Relaxed surfaces of CsZr2Te2O (P4/mmm)

Miller indices refer to the conventional cell with roughly a = 4.3 Å, c = 8.8 Å. A slab's termination, or an adsorbate's site, needn't be the most stable one. Unless it was free, the lattice is the bulk crystal's, which may come from another functional.

A (001) slab with Te2Zr2O beyond the crystal's formula (1 Cs, 2 O, 4 Te and 4 Zr atoms), relaxed in r2SCAN+rVV10:
11
Lattice="4.3604 0 0 0 4.3604 0 0 0 29.3503" pbc="T T F"
Te 2.18 2.18 8.241
Zr 2.18 0 10.281
Zr 0 2.18 10.281
O 0 0 10.429
Te 2.18 2.18 12.381
Cs 0 0 14.675
Te 2.18 2.18 16.97
O 0 0 18.922
Zr 2.18 0 19.07
Zr 0 2.18 19.07
Te 2.18 2.18 21.109

A (001) slab (4 Cs, 4 O, 8 Te and 8 Zr atoms), relaxed in r2SCAN+rVV10:
24
Lattice="6.1666 0 0 0 6.1666 0 0 0 33.969" pbc="T T F"
Cs 0 0 8.52
Te 3.083 0 10.466
Te 0 3.083 10.466
O 0 0 12.555
Zr 1.543 1.543 12.555
Zr 4.623 1.543 12.555
O 3.083 3.083 12.572
Zr 1.543 4.623 12.555
Zr 4.623 4.623 12.555
Te 3.083 0 14.651
Te 0 3.083 14.651
Cs 0 0 16.985
Cs 3.083 3.083 16.985
Te 3.083 0 19.318
Te 0 3.083 19.318
O 0 0 21.414
Zr 1.543 1.543 21.414
Zr 4.623 1.543 21.414
O 3.083 3.083 21.397
Zr 1.543 4.623 21.414
Zr 4.623 4.623 21.414
Te 3.083 0 23.503
Te 0 3.083 23.503
Cs 0 0 25.449

A (001) slab with Te4Zr2O2 beyond the crystal's formula (2 Cs, 4 O, 8 Te and 6 Zr atoms), relaxed in r2SCAN+rVV10:
20
Lattice="4.3604 0 0 0 8.7209 0 0 0 29.3503" pbc="T T F"
Te 2.18 2.185 8.377
Te 2.18 6.536 8.377
Zr 0 1.938 10.322
Zr 2.18 4.36 10.278
Zr 0 6.783 10.322
O 0 4.36 10.36
O 0 0 10.463
Te 2.18 2.244 12.379
Te 2.18 6.477 12.379
Cs 0 0 14.616
Cs 0 4.36 14.734
Te 2.18 2.117 16.971
Te 2.18 6.604 16.971
O 0 4.36 18.887
O 0 0 18.99
Zr 0 2.423 19.029
Zr 0 6.298 19.029
Zr 2.18 0 19.072
Te 2.18 2.175 20.973
Te 2.18 6.545 20.973
